Relaxed structures from a DFT study of the reaction H* → H(g) (desorption of a radical) at a surface In atom on otherwise clean InP(110)

They can include metastable forms and reference structures, such as a clean host or a free molecule. Learned potentials proposed many of the starting structures, and made any amorphous part.

A slab (H13In30P30, net moment 1 μB), relaxed in r2SCAN+rVV10 with the first 24 atoms held:
73
Lattice="12.4857 0 0 0 11.7716 0 0 0 25" pbc="T T F"
H 0 1.01 6
H 4.162 1.01 6
H 8.324 1.01 6
H 0 6.896 6
H 4.162 6.896 6
H 8.324 6.896 6
H 2.081 3.589 6.261
H 6.243 3.589 6.261
H 10.405 3.589 6.261
H 2.081 9.475 6.261
H 6.243 9.475 6.261
H 10.405 9.475 6.261
In 0 0 7.429
In 4.162 0 7.429
In 8.324 0 7.429
P 2.081 4.414 7.429
P 6.243 4.414 7.429
P 10.405 4.414 7.429
In 0 5.886 7.429
In 4.162 5.886 7.429
In 8.324 5.886 7.429
P 2.081 10.3 7.429
P 6.243 10.3 7.429
P 10.405 10.3 7.429
P 0.002 1.393 9.529
P 4.16 1.385 9.536
P 8.326 1.385 9.536
In 2.083 2.867 9.48
In 6.243 2.853 9.46
In 10.406 2.866 9.481
P 0 7.275 9.536
P 4.16 7.266 9.544
P 8.323 7.288 9.524
In 2.085 8.747 9.477
In 6.231 8.752 9.482
In 10.41 8.755 9.479
P 6.242 4.324 11.546
P 2.078 4.306 11.59
P 10.406 4.307 11.597
In 0.004 5.794 11.59
In 4.148 5.791 11.615
In 8.332 5.794 11.56
P 2.074 10.182 11.593
P 6.236 10.18 11.607
P 10.414 10.204 11.586
In 0.009 11.69 11.585
In 4.153 11.665 11.583
In 8.317 11.666 11.584
In 6.215 2.837 13.636
P 8.332 7.319 13.622
P 0.028 1.417 13.661
P 4.139 1.384 13.671
P 8.317 1.397 13.669
In 10.412 2.854 13.737
P 4.158 7.208 13.711
P 0.008 7.264 13.687
In 2.109 8.734 13.741
In 10.433 8.769 13.732
In 2.107 2.937 13.776
In 6.193 8.732 13.763
In 8.467 5.46 15.291
In 0.01 11.287 15.305
In 4.157 11.257 15.331
In 8.318 11.256 15.31
In 0.015 5.374 15.364
P 6.156 4.514 15.557
In 3.905 5.865 15.91
P 2.064 4.127 16.011
P 10.414 4.113 15.993
P 2.072 10.022 15.964
P 6.243 10.025 15.981
P 10.414 10.041 15.957
H 4.118 6.893 17.281
